Relaxed structures: Fdd2 PtF4(100) on Fd-3m Ge(100)

3 cells of PtF4(100) on 5 of Ge(100), with [01-1] along [001]; the film is strained by +2.2% and −1.6% in the plane and +0.1% along its normal. The learned potential PET-MAD placed the film on the substrate, for up to three pairs of terminations. DFT then relaxed up to 6 Å on each side of the interface, with the rest of the substrate held and the rest of the film rigid, and the same atoms of each slab alone.

The interface (96 F, 80 Ge, 10 H and 24 Pt atoms), relaxed in r2SCAN+rVV10:
210
Lattice="4.0008 4.0008 0 -12.0024 8.0016 0 0 0 56" pbc="T T F"
H -2.807 2.016 7.171
H -1.188 2.007 7.176
H 1.194 2.016 7.171
H -6.807 6.016 7.171
H -5.189 6.008 7.176
H -2.807 6.016 7.171
H -1.188 6.008 7.176
H -9.19 10.009 7.176
H -6.807 10.017 7.171
H -5.189 10.009 7.176
Ge 0.005 2.009 8.115
Ge -7.996 6.01 8.115
Ge -3.996 6.01 8.115
Ge 0.005 6.01 8.115
Ge -7.996 10.011 8.115
Ge 0.003 0.008 9.493
Ge -3.997 4.009 9.493
Ge 0.003 4.009 9.493
Ge -7.998 8.01 9.493
Ge -3.997 8.01 9.493
Ge -5.998 4.005 10.902
Ge -1.997 4.005 10.902
Ge 2.004 4.005 10.902
Ge -9.999 8.006 10.902
Ge -5.998 8.006 10.902
Ge -1.999 2.005 12.323
Ge 2.001 2.005 12.323
Ge -6 6.005 12.323
Ge -1.999 6.005 12.323
Ge -6 10.006 12.323
Ge 0 2 13.739
Ge -8.002 6.001 13.739
Ge -4.001 6.001 13.739
Ge 0 6.001 13.739
Ge -8.002 10.002 13.739
Ge 0 0 15.154
Ge -4.001 4.001 15.154
Ge 0 4.001 15.154
Ge -8.002 8.002 15.154
Ge -4.001 8.002 15.154
Ge -6.001 4.001 16.568
Ge -2 4.001 16.568
Ge 2 4.001 16.568
Ge -10.002 8.002 16.568
Ge -6.001 8.002 16.568
Ge -2 2 17.983
Ge 2 2 17.983
Ge -6.001 6.001 17.983
Ge -2 6.001 17.983
Ge -6.001 10.002 17.983
Ge 0 2 19.397
Ge -8.002 6.001 19.397
Ge -4.001 6.001 19.397
Ge 0 6.001 19.397
Ge -8.002 10.002 19.397
Ge 0 0 20.812
Ge -4.001 4.001 20.812
Ge 0 4.001 20.812
Ge -8.002 8.002 20.812
Ge -4.001 8.002 20.812
Ge -6.001 4.001 22.226
Ge -2 4.001 22.226
Ge 2 4.001 22.226
Ge -10.002 8.002 22.226
Ge -6.001 8.002 22.226
Ge -2 2 23.641
Ge 2 2 23.641
Ge -6.001 6.001 23.641
Ge -2 6.001 23.641
Ge -6.001 10.002 23.641
Ge -0.012 1.95 25.012
Ge -3.993 6 25.032
Ge -0.007 6.015 25.055
Ge -8.006 6.059 25.087
Ge -7.97 9.95 25.081
Ge 0.037 3.955 26.37
Ge -11.932 7.978 26.443
Ge -4.019 8.005 26.412
Ge -3.855 4.029 26.486
Ge -8.009 8.015 26.635
Ge 2.013 3.656 27.702
Ge -1.948 7.879 27.71
Ge -1.844 3.882 27.921
Ge -10.066 8.115 28.035
Ge -5.908 8.059 27.978
F -3.891 5.966 28.688
F -6.741 5.176 28.845
Ge -1.86 1.671 28.918
Ge -2.13 5.942 29.147
Ge -6.134 10.06 29.339
F -8.129 10.019 29.472
Ge 1.946 2.018 29.73
F -0.427 1.415 29.913
F -4.491 3.865 30.012
Ge -5.89 6.589 29.968
F 0.971 5.302 30.271
F -7.431 7.296 30.439
F -2.166 5.864 30.85
F -9.879 8.493 30.969
Pt 1.163 3.542 31.388
Pt -4.967 5.128 31.457
Pt -5.901 10.572 31.54
F -5.953 8.771 32.441
F -3.391 8.205 32.529
F -1.897 2.895 32.615
F 0.88 2.118 32.721
F -4.554 3.547 32.772
F 0.238 4.931 32.775
F -8.454 9.609 32.907
F -5.511 6.279 32.986
F -10.358 7.484 33.327
Pt -4.736 7.874 33.835
Pt -3.267 2.479 33.853
Pt -9.903 9.2 34.053
F -8.155 5.498 34.842
F -2.117 1.425 34.916
F -2.861 4.098 34.949
F 2.477 2.9 34.953
F -3.637 6.871 34.985
F 0.44 0.817 35.13
F -0.241 3.477 35.077
F -5.579 4.784 35.099
F -0.872 6.098 35.053
F -6.271 7.488 35.109
F -6.913 10.047 35.177
F -8.856 8.221 35.264
Pt -1.294 4.553 36.198
Pt -6.628 5.886 36.198
Pt -7.962 11.221 36.198
F 0.117 5.059 37.345
F -5.217 6.392 37.345
F -10.552 7.726 37.345
F 0.78 2.383 37.367
F -1.823 3.05 37.364
F -4.554 3.716 37.367
F 2.84 4.376 37.362
F -2.494 5.71 37.362
F -7.829 7.043 37.362
F -3.157 8.384 37.364
F -5.888 9.051 37.367
F -8.491 9.718 37.364
Pt -0.628 1.88 38.522
Pt -1.961 7.215 38.522
Pt -7.296 8.548 38.522
F 2.373 2.846 39.62
F -2.961 4.18 39.62
F -4.295 9.514 39.62
F 0.366 0.832 39.718
F -0.252 3.431 39.688
F -5.586 4.765 39.688
F 1.746 5.434 39.658
F -0.967 6.167 39.718
F -3.588 6.768 39.658
F -6.302 7.5 39.718
F -8.923 8.102 39.658
F -6.92 10.099 39.688
Pt 1.373 3.886 40.822
Pt -3.961 5.219 40.822
Pt -9.295 6.553 40.822
F 0.844 2.383 41.989
F -1.887 3.05 41.992
F -4.49 3.716 41.989
F 2.784 4.392 41.969
F 0.173 5.043 41.986
F -2.55 5.725 41.969
F -5.161 6.376 41.986
F -7.885 7.059 41.969
F -10.496 7.71 41.986
F -3.221 8.384 41.992
F -5.824 9.051 41.989
F -8.555 9.718 41.992
Pt -3.295 2.547 43.147
Pt -4.628 7.881 43.147
Pt -9.963 9.215 43.147
F 0.429 0.774 44.316
F 2.407 2.774 44.285
F -2.927 4.107 44.285
F 1.75 5.47 44.274
F -0.904 6.109 44.316
F -3.584 6.804 44.274
F -6.239 7.442 44.316
F -8.919 8.137 44.274
F -4.261 9.442 44.285
F -0.212 3.468 44.359
F -5.546 4.802 44.359
F -6.88 10.136 44.359
Pt -1.312 4.545 45.444
Pt -6.646 5.879 45.444
Pt -7.98 11.213 45.444
F -1.905 3.057 46.587
F 2.743 4.295 46.56
F 0.096 4.995 46.612
F -2.591 5.628 46.56
F -5.238 6.329 46.612
F -7.925 6.962 46.56
F -10.573 7.662 46.612
F -3.238 8.391 46.587
F -8.573 9.725 46.587
F 0.59 2.252 46.83
F -4.744 3.586 46.83
F -6.078 8.92 46.83
Pt -0.917 1.805 47.839
Pt -2.251 7.139 47.839
Pt -7.585 8.473 47.839
F -0.251 0.596 49.087
F -0.77 3.169 49.109
F -6.105 4.502 49.109
F -1.585 5.93 49.087
F -6.919 7.264 49.087
F -7.438 9.837 49.109

The strained slab of Fdd2 PtF4(100) alone (96 F and 24 Pt atoms), relaxed in r2SCAN+rVV10:
120
Lattice="4.0008 4.0008 0 -12.0024 8.0016 0 0 0 32" pbc="T T F"
F -0.96 4.258 6.647
F -6.306 5.609 6.674
F -7.622 10.951 6.674
F -0.265 1.653 7.037
F -1.573 7.012 7.021
F -6.897 8.347 7.033
F 1.565 3.673 7.431
F -3.784 5.052 7.473
F -9.106 6.393 7.488
Pt -0.158 3.244 7.992
Pt -5.503 4.583 8.009
Pt -6.827 9.923 8.015
F -2.139 2.827 8.579
F -3.484 8.125 8.568
F -8.814 9.464 8.57
F -0.257 4.96 9.114
F -5.616 6.279 9.149
F -10.955 7.621 9.15
F 0.598 2.155 9.513
F -4.745 3.484 9.518
F -6.077 8.812 9.519
Pt -3.25 2.322 10.104
Pt -4.589 7.648 10.11
Pt -9.924 8.983 10.108
F 2.086 5.168 10.788
F -3.261 6.488 10.801
F -8.598 7.829 10.812
F -2.582 3.867 11.214
F -3.913 9.2 11.207
F -9.243 10.531 11.208
F -0.01 3.291 11.455
F -5.338 4.625 11.462
F -0.622 5.939 11.51
F -5.956 7.28 11.521
F -11.293 8.612 11.518
F -6.68 9.956 11.459
Pt -1.099 4.337 12.547
Pt -6.433 5.67 12.547
Pt -7.767 11.005 12.547
F 0.975 2.167 13.716
F -1.628 2.834 13.713
F -4.359 3.501 13.716
F 3.035 4.16 13.711
F 0.312 4.843 13.694
F -2.299 5.494 13.711
F -5.022 6.176 13.694
F -7.633 6.827 13.711
F -10.357 7.51 13.694
F -2.962 8.168 13.713
F -5.693 8.835 13.716
F -8.296 9.502 13.713
Pt -0.432 1.665 14.871
Pt -1.766 6.999 14.871
Pt -7.101 8.332 14.871
F 2.568 2.631 15.969
F -0.056 3.215 16.037
F -2.766 3.964 15.969
F -5.391 4.549 16.037
F 1.941 5.219 16.007
F -3.393 6.552 16.007
F -8.728 7.886 16.007
F -4.1 9.299 15.969
F -6.724 9.883 16.037
F 0.562 0.616 16.067
F -0.772 5.951 16.067
F -6.106 7.284 16.067
Pt 1.569 3.67 17.171
Pt -3.766 5.004 17.171
Pt -9.1 6.337 17.171
F 1.039 2.167 18.338
F -1.692 2.834 18.341
F -4.295 3.501 18.338
F 2.979 4.176 18.318
F 0.368 4.827 18.335
F -2.355 5.51 18.318
F -4.966 6.161 18.335
F -7.689 6.843 18.318
F -10.301 7.494 18.335
F -3.025 8.168 18.341
F -5.629 8.835 18.338
F -8.36 9.502 18.341
Pt -3.1 2.331 19.496
Pt -4.433 7.666 19.496
Pt -9.768 8.999 19.496
F -2.732 3.891 20.634
F 1.945 5.254 20.623
F -3.389 6.588 20.623
F -8.724 7.921 20.623
F -4.065 9.226 20.634
F -9.4 10.559 20.634
F -0.017 3.252 20.708
F -5.351 4.586 20.708
F -0.709 5.893 20.665
F -6.044 7.227 20.665
F -11.378 8.56 20.665
F -6.685 9.92 20.708
Pt -1.116 4.33 21.793
Pt -6.451 5.663 21.793
Pt -7.784 10.998 21.793
F -1.709 2.841 22.936
F 2.939 4.079 22.909
F -2.396 5.413 22.909
F -7.73 6.746 22.909
F -3.043 8.176 22.936
F -8.378 9.509 22.936
F 0.291 4.779 22.961
F -5.043 6.113 22.961
F -10.378 7.447 22.961
F 0.786 2.036 23.179
F -4.549 3.37 23.179
F -5.882 8.704 23.179
Pt -0.722 1.589 24.188
Pt -2.055 6.923 24.188
Pt -7.39 8.257 24.188
F -0.056 0.38 25.436
F -1.389 5.715 25.436
F -6.724 7.048 25.436
F -0.575 2.953 25.458
F -5.909 4.287 25.458
F -7.243 9.621 25.458
